Relaxed structures from a DFT study of acetylacetone (enol) adsorbed on fluorinated monoclinic HfO2(001), with 7.6 bridging F per nm²

They can include metastable forms and reference structures, such as a clean host or a free molecule. Learned potentials proposed many of the starting structures, and made any amorphous part.

A slab (C5F16H8Hf32O58), relaxed in r2SCAN+rVV10 with the first 28 atoms held:
119
Lattice="10.179 0 0 0 10.3684 0 0 0 31" pbc="T T F"
F 4.031 1.17 5
F 9.121 1.17 5
F 4.032 6.354 5
F 9.121 6.354 5
O 4.256 3.743 5.235
O 9.346 3.743 5.235
O 4.256 8.927 5.235
O 9.346 8.927 5.235
F 1.398 0.967 5.609
F 6.487 0.967 5.609
F 1.398 6.151 5.609
F 6.488 6.151 5.609
Hf 3.034 4.912 6.149
Hf 8.123 4.912 6.149
Hf 3.034 10.096 6.149
Hf 8.123 10.096 6.149
Hf 0.001 2.387 6.374
Hf 5.09 2.387 6.374
Hf 0.001 7.572 6.374
Hf 5.09 7.572 6.374
O 1.676 3.53 6.748
O 6.765 3.53 6.748
O 1.676 8.714 6.748
O 6.765 8.714 6.748
O 3.606 1.24 7.465
O 8.695 1.24 7.466
O 3.606 6.424 7.466
O 8.695 6.424 7.465
O 4.037 3.888 7.768
O 9.127 3.889 7.768
O 4.034 9.074 7.776
O 9.131 9.074 7.769
O 0.854 1.597 8.265
O 5.937 1.603 8.269
O 0.851 6.785 8.263
O 5.941 6.785 8.266
Hf 2.463 2.774 8.666
Hf 7.551 2.772 8.662
Hf 2.454 7.963 8.671
Hf 7.551 7.958 8.662
Hf 4.706 0.226 9.116
Hf 9.809 0.222 9.118
Hf 4.705 5.41 9.111
Hf 9.794 5.411 9.109
O 1.269 4.218 9.445
O 6.358 4.218 9.445
O 6.368 9.415 9.434
O 1.279 9.405 9.466
O 3.138 1.323 10.062
O 8.232 1.324 10.057
O 3.139 6.513 10.055
O 8.228 6.509 10.053
O 3.615 3.839 10.341
O 8.7 3.848 10.34
O 8.715 9.028 10.339
O 3.62 9.038 10.364
O 0.402 6.143 10.943
O 0.395 0.947 10.965
O 5.477 0.934 10.968
O 5.472 6.121 10.955
Hf 2.053 4.945 11.278
Hf 7.131 4.937 11.282
Hf 2.071 10.146 11.325
Hf 7.142 10.123 11.277
Hf 4.285 2.388 11.748
Hf 9.371 2.397 11.727
Hf 4.293 7.59 11.736
Hf 9.4 7.588 11.725
O 5.918 3.542 12.122
O 0.802 3.577 12.112
O 0.843 8.743 12.132
O 5.954 8.693 12.072
O 7.777 1.278 12.644
O 2.707 6.479 12.639
O 7.821 6.458 12.629
O 2.705 1.31 12.66
O 3.151 3.949 12.908
O 8.242 3.928 12.929
O 8.265 9.116 12.916
O 3.181 9.146 12.984
O 10.119 1.679 13.643
O 5.081 6.82 13.64
O 5.032 1.69 13.7
O 10.164 6.84 13.659
Hf 1.648 2.775 13.99
Hf 6.749 2.767 14.02
Hf 6.782 7.922 13.969
Hf 1.68 7.958 14.015
Hf 8.804 0.264 14.247
Hf 3.72 5.445 14.24
Hf 8.821 5.441 14.247
Hf 3.709 0.292 14.424
F 5.404 9.325 14.633
F 5.414 4.273 14.719
F 0.305 4.239 14.783
F 0.271 9.405 14.758
O 2.305 1.396 15.181
O 7.589 1.423 15.196
O 2.503 6.598 15.188
O 7.598 6.598 15.184
F 2.8 3.946 15.381
F 7.863 3.977 15.407
F 7.816 9.165 15.39
F 2.685 9.135 15.452
O 4.585 0.644 16.415
H 4.947 2.213 16.701
H 4.364 8.527 16.935
O 5.602 2.852 17.098
H 6.139 8.474 17.136
C 5.313 0.05 17.279
C 5.211 8.943 17.476
H 8.142 3.264 17.73
C 6.386 2.149 17.884
C 6.22 0.793 18.058
C 7.46 2.941 18.522
H 5.119 8.725 18.541
H 6.865 0.27 18.75
H 7.046 3.843 18.975
H 8.005 2.36 19.261

A slab (C5F16H8Hf32O58), relaxed in r2SCAN+rVV10 with the first 28 atoms held:
119
Lattice="10.179 0 0 0 10.3684 0 0 0 31" pbc="T T F"
F 4.031 1.17 5
F 9.121 1.17 5
F 4.032 6.354 5
F 9.121 6.354 5
O 4.256 3.743 5.235
O 9.346 3.743 5.235
O 4.256 8.927 5.235
O 9.346 8.927 5.235
F 1.398 0.967 5.609
F 6.487 0.967 5.609
F 1.398 6.151 5.609
F 6.488 6.151 5.609
Hf 3.034 4.912 6.149
Hf 8.123 4.912 6.149
Hf 3.034 10.096 6.149
Hf 8.123 10.096 6.149
Hf 0.001 2.387 6.374
Hf 5.09 2.387 6.374
Hf 0.001 7.572 6.374
Hf 5.09 7.572 6.374
O 1.676 3.53 6.748
O 6.765 3.53 6.748
O 1.676 8.714 6.748
O 6.765 8.714 6.748
O 3.606 1.24 7.465
O 8.695 1.24 7.466
O 3.606 6.424 7.466
O 8.695 6.424 7.465
O 4.037 3.888 7.768
O 9.127 3.889 7.768
O 4.034 9.074 7.776
O 9.131 9.074 7.769
O 0.854 1.597 8.265
O 5.937 1.602 8.269
O 0.851 6.785 8.263
O 5.941 6.785 8.266
Hf 2.463 2.774 8.666
Hf 7.55 2.772 8.662
Hf 2.454 7.963 8.671
Hf 7.551 7.959 8.662
Hf 4.705 0.227 9.116
Hf 9.809 0.222 9.118
Hf 4.705 5.41 9.111
Hf 9.794 5.411 9.109
O 1.269 4.219 9.445
O 6.358 4.218 9.445
O 6.368 9.415 9.434
O 1.278 9.405 9.466
O 3.138 1.324 10.062
O 8.232 1.325 10.057
O 3.139 6.514 10.055
O 8.228 6.509 10.053
O 3.615 3.839 10.341
O 8.7 3.848 10.34
O 8.715 9.028 10.339
O 3.62 9.038 10.365
O 0.402 6.143 10.943
O 0.395 0.947 10.965
O 5.477 0.935 10.968
O 5.472 6.121 10.955
Hf 2.053 4.946 11.278
Hf 7.13 4.937 11.282
Hf 2.071 10.146 11.325
Hf 7.142 10.124 11.277
Hf 4.285 2.388 11.748
Hf 9.371 2.397 11.727
Hf 4.293 7.591 11.736
Hf 9.4 7.588 11.725
O 5.918 3.542 12.121
O 0.802 3.577 12.112
O 0.843 8.743 12.132
O 5.954 8.694 12.073
O 7.777 1.278 12.644
O 2.707 6.48 12.639
O 7.821 6.458 12.629
O 2.704 1.31 12.66
O 3.151 3.949 12.907
O 8.242 3.929 12.929
O 8.265 9.117 12.916
O 3.181 9.146 12.984
O 10.119 1.679 13.642
O 5.081 6.82 13.64
O 5.032 1.69 13.7
O 10.164 6.841 13.659
Hf 1.648 2.775 13.989
Hf 6.749 2.767 14.02
Hf 6.782 7.923 13.969
Hf 1.68 7.958 14.015
Hf 8.804 0.264 14.248
Hf 3.72 5.445 14.24
Hf 8.82 5.441 14.247
Hf 3.709 0.293 14.424
F 5.404 9.325 14.635
F 5.414 4.273 14.718
F 0.305 4.239 14.783
F 0.271 9.405 14.758
O 2.304 1.395 15.181
O 7.589 1.424 15.197
O 2.502 6.597 15.188
O 7.597 6.598 15.184
F 2.8 3.945 15.381
F 7.863 3.977 15.407
F 7.816 9.166 15.39
F 2.686 9.134 15.452
O 4.583 0.647 16.415
H 4.943 2.217 16.7
H 4.367 8.531 16.937
O 5.597 2.858 17.095
H 6.141 8.481 17.145
C 5.312 0.056 17.281
C 5.211 8.949 17.48
H 8.139 3.272 17.73
C 6.382 2.158 17.883
C 6.217 0.801 18.06
C 7.455 2.951 18.52
H 5.115 8.733 18.546
H 6.862 0.281 18.753
H 7.04 3.855 18.969
H 7.997 2.372 19.263

A slab (C5F16H8Hf32O58), relaxed in r2SCAN+rVV10 with the first 28 atoms held:
119
Lattice="10.179 0 0 0 10.3684 0 0 0 31" pbc="T T F"
F 4.031 1.17 5
F 9.121 1.17 5
F 4.032 6.354 5
F 9.121 6.354 5
O 4.256 3.743 5.235
O 9.346 3.743 5.235
O 4.256 8.927 5.235
O 9.346 8.927 5.235
F 1.398 0.967 5.609
F 6.487 0.967 5.609
F 1.398 6.151 5.609
F 6.488 6.151 5.609
Hf 3.034 4.912 6.149
Hf 8.123 4.912 6.149
Hf 3.034 10.096 6.149
Hf 8.123 10.096 6.149
Hf 0.001 2.387 6.374
Hf 5.09 2.387 6.374
Hf 0.001 7.572 6.374
Hf 5.09 7.572 6.374
O 1.676 3.53 6.748
O 6.765 3.53 6.748
O 1.676 8.714 6.748
O 6.765 8.714 6.748
O 3.606 1.24 7.465
O 8.695 1.24 7.466
O 3.606 6.424 7.466
O 8.695 6.424 7.465
O 4.038 3.888 7.767
O 9.126 3.889 7.768
O 4.034 9.073 7.777
O 9.13 9.073 7.771
O 0.855 1.597 8.265
O 5.941 1.595 8.264
O 0.851 6.785 8.263
O 5.945 6.779 8.259
Hf 2.462 2.775 8.665
Hf 7.549 2.772 8.66
Hf 2.453 7.963 8.672
Hf 7.551 7.956 8.663
Hf 4.706 0.226 9.115
Hf 9.81 0.221 9.119
Hf 4.706 5.412 9.109
Hf 9.793 5.412 9.11
O 1.268 4.22 9.444
O 6.361 9.402 9.445
O 6.352 4.211 9.45
O 1.279 9.403 9.471
O 3.139 1.323 10.063
O 8.234 1.324 10.055
O 3.138 6.512 10.056
O 8.229 6.51 10.053
O 3.614 3.842 10.337
O 8.696 3.85 10.337
O 8.714 9.028 10.344
O 3.62 9.037 10.37
O 0.402 6.144 10.944
O 5.48 6.137 10.945
O 0.398 0.946 10.964
O 5.486 0.946 10.953
Hf 7.129 4.94 11.283
Hf 2.056 4.952 11.273
Hf 2.073 10.145 11.331
Hf 7.138 10.118 11.281
Hf 4.287 2.387 11.74
Hf 9.361 2.393 11.717
Hf 4.294 7.589 11.744
Hf 9.402 7.589 11.733
O 0.8 3.576 12.104
O 5.9 3.566 12.137
O 0.848 8.743 12.141
O 5.936 8.716 12.108
O 7.774 1.274 12.636
O 2.712 6.48 12.642
O 7.821 6.458 12.631
O 2.706 1.315 12.664
O 8.238 3.922 12.922
O 3.147 3.95 12.901
O 8.262 9.111 12.92
O 3.193 9.145 12.993
O 10.109 1.681 13.626
O 5.091 6.788 13.639
O 5.043 1.663 13.658
O 10.165 6.841 13.665
Hf 1.631 2.783 13.955
Hf 6.746 2.76 14.018
Hf 6.776 7.92 13.99
Hf 1.688 7.957 14.025
Hf 8.806 0.261 14.245
Hf 3.722 5.43 14.249
Hf 8.815 5.437 14.246
Hf 3.749 0.288 14.428
F 5.384 9.275 14.719
F 0.291 4.227 14.765
F 5.371 4.203 14.788
F 0.281 9.411 14.761
O 2.244 1.355 15.155
O 7.584 1.415 15.186
O 2.499 6.58 15.186
O 7.596 6.591 15.187
F 2.756 3.918 15.363
F 7.834 3.976 15.393
F 7.839 9.155 15.388
F 2.701 9.129 15.461
O 4.473 0.73 16.356
H 2.099 0.963 16.576
H 6.624 9.753 17.25
C 4.738 0.29 17.515
O 1.674 0.671 17.471
H 6.699 1.081 17.603
C 6.179 0.162 17.876
C 2.38 0.107 18.397
C 3.755 10.3 18.456
H 6.33 10.295 18.927
H 0.85 9.238 19.164
H 4.122 9.866 19.375
C 1.53 10.009 19.534
H 0.912 0.466 19.889
H 2.119 9.606 20.353

A slab (C5F16H8Hf32O58), relaxed in r2SCAN+rVV10 with the first 28 atoms held:
119
Lattice="10.179 0 0 0 10.3684 0 0 0 31" pbc="T T F"
F 4.031 1.17 5
F 9.121 1.17 5
F 4.032 6.354 5
F 9.121 6.354 5
O 4.256 3.743 5.235
O 9.346 3.743 5.235
O 4.256 8.927 5.235
O 9.346 8.927 5.235
F 1.398 0.967 5.609
F 6.487 0.967 5.609
F 1.398 6.151 5.609
F 6.488 6.151 5.609
Hf 3.034 4.912 6.149
Hf 8.123 4.912 6.149
Hf 3.034 10.096 6.149
Hf 8.123 10.096 6.149
Hf 0.001 2.387 6.374
Hf 5.09 2.387 6.374
Hf 0.001 7.572 6.374
Hf 5.09 7.572 6.374
O 1.676 3.53 6.748
O 6.765 3.53 6.748
O 1.676 8.714 6.748
O 6.765 8.714 6.748
O 3.606 1.24 7.465
O 8.695 1.24 7.466
O 3.606 6.424 7.466
O 8.695 6.424 7.465
O 4.039 3.889 7.767
O 9.126 3.888 7.769
O 4.042 9.073 7.768
O 9.124 9.075 7.775
O 0.845 1.607 8.273
O 5.943 1.598 8.266
O 0.849 6.788 8.271
O 5.94 6.784 8.263
Hf 2.463 2.772 8.661
Hf 7.551 2.774 8.666
Hf 2.462 7.96 8.663
Hf 7.545 7.963 8.669
Hf 4.72 0.221 9.118
Hf 9.795 0.227 9.116
Hf 4.705 5.41 9.11
Hf 9.794 5.409 9.111
O 1.27 4.218 9.444
O 6.359 4.219 9.446
O 1.285 9.425 9.426
O 6.37 9.406 9.464
O 3.143 1.323 10.057
O 8.227 1.324 10.063
O 3.136 6.508 10.055
O 8.227 6.513 10.055
O 3.611 3.846 10.337
O 8.703 3.839 10.342
O 3.627 9.026 10.337
O 8.713 9.035 10.36
O 5.489 6.141 10.944
O 0.381 0.926 10.979
O 5.485 0.944 10.966
O 0.375 6.106 10.961
Hf 2.043 4.938 11.279
Hf 7.143 4.947 11.28
Hf 2.052 10.118 11.277
Hf 7.163 10.143 11.322
Hf 4.282 2.394 11.725
Hf 9.37 2.392 11.747
Hf 4.309 7.587 11.726
Hf 9.385 7.59 11.734
O 0.891 8.653 12.041
O 0.827 3.544 12.122
O 5.891 3.577 12.113
O 5.935 8.738 12.127
O 2.684 1.277 12.642
O 2.731 6.454 12.635
O 7.801 6.48 12.64
O 7.79 1.314 12.659
O 3.155 3.927 12.921
O 8.239 3.953 12.911
O 3.179 9.117 12.917
O 8.273 9.152 12.974
O 5.018 1.684 13.645
O 10.104 1.716 13.708
O 5.075 6.84 13.657
O 10.167 6.828 13.656
Hf 1.662 2.763 14.004
Hf 6.73 2.776 13.991
Hf 1.699 7.911 13.973
Hf 6.776 7.955 14.008
Hf 3.739 5.432 14.246
Hf 8.809 5.444 14.249
Hf 3.71 0.259 14.251
Hf 8.792 0.315 14.416
F 0.381 9.407 14.514
F 5.393 4.236 14.791
F 0.319 4.255 14.761
F 5.384 9.414 14.75
O 2.469 1.403 15.189
O 7.369 1.385 15.178
O 2.525 6.586 15.192
O 7.568 6.577 15.181
F 7.888 3.937 15.384
F 2.76 3.96 15.397
F 2.766 9.137 15.393
F 7.832 9.104 15.44
O 9.638 0.38 16.43
H 9.793 9.011 16.678
H 9.949 2.824 16.78
O 0.209 8.323 17.061
C 0.332 0.821 17.237
H 1.475 2.622 17.298
C 0.446 2.292 17.448
H 2.61 7.482 17.544
C 1.127 8.934 17.784
C 1.168 10.301 17.949
C 2.115 8.003 18.37
H 0.172 2.528 18.48
H 1.937 0.347 18.584
H 1.604 7.245 18.967
H 2.85 8.524 18.977
